Relaxed crystal structures

GdSbTe (P4/nmm), relaxed in r2SCAN+rVV10:
{"group": "P4/nmm", "origin": 2, "cell": {"a": 4.267, "c": 9.336}, "sites": [["Gd", "2c", 0.25, 0.25, 0.2767], ["Sb", "2a", 0.75, 0.25, 0], ["Te", "2c", 0.25, 0.25, 0.6242]]}

GdPtSb (F-43m), relaxed in r2SCAN+rVV10:
{"group": "F-43m", "cell": {"a": 6.6}, "sites": [["Gd", "4a", 0, 0, 0], ["Sb", "4b", 0.5, 0.5, 0.5], ["Pt", "4c", 0.25, 0.25, 0.25]]}

GdYI6 (R3), relaxed in r2SCAN+rVV10:
{"group": "R3", "cell": {"a": 7.526, "c": 20.829}, "sites": [["Gd", "3a", 0, 0, 0.1667], ["Y", "3a", 0, 0, 0.8341], ["I", "9b", 0.3368, 0.3271, 0.0827], ["I", "9b", 0.6683, 0.6761, 0.9182]]}

LaI3 (R-3), relaxed in r2SCAN+rVV10:
{"group": "R-3", "cell": {"a": 7.913, "c": 20.965}, "sites": [["La", "6c", 0, 0, 0.1661], ["I", "18f", 0.0014, 0.3421, 0.4139]]}

GdBiI6 (R3), relaxed in r2SCAN+rVV10:
{"group": "R3", "cell": {"a": 7.564, "c": 20.817}, "sites": [["Gd", "3a", 0, 0, 0.1667], ["Bi", "3a", 0, 0, 0.8342], ["I", "9b", 0.3314, 0.3285, 0.0819], ["I", "9b", 0.6621, 0.6691, 0.9191]]}

GdBiI6 (R-3), relaxed in r2SCAN+rVV10:
{"group": "R-3", "cell": {"a": 12.879, "c": 7.692}, "sites": [["Gd", "3a", 0, 0, 0], ["Bi", "3b", 0, 0, 0.5], ["I", "18f", 0.1864, -0.0011, 0.2465]]}

GdBiI6 (R-3), relaxed in r2SCAN+rVV10:
{"group": "R-3", "cell": {"a": 7.475, "c": 20.564}, "sites": [["Gd", "3a", 0, 0, 0], ["Bi", "3b", 0, 0, 0.5], ["I", "18f", 0.3207, 0.003, 0.2504]]}

GdBiI6 (P-31c), relaxed in r2SCAN+rVV10:
{"group": "P-31c", "cell": {"a": 7.55, "c": 13.944}, "sites": [["Gd", "2c", "1/3", "2/3", 0.25], ["Bi", "2d", "2/3", "1/3", 0.25], ["I", "12i", 0.3341, 0.3374, 0.1229]]}
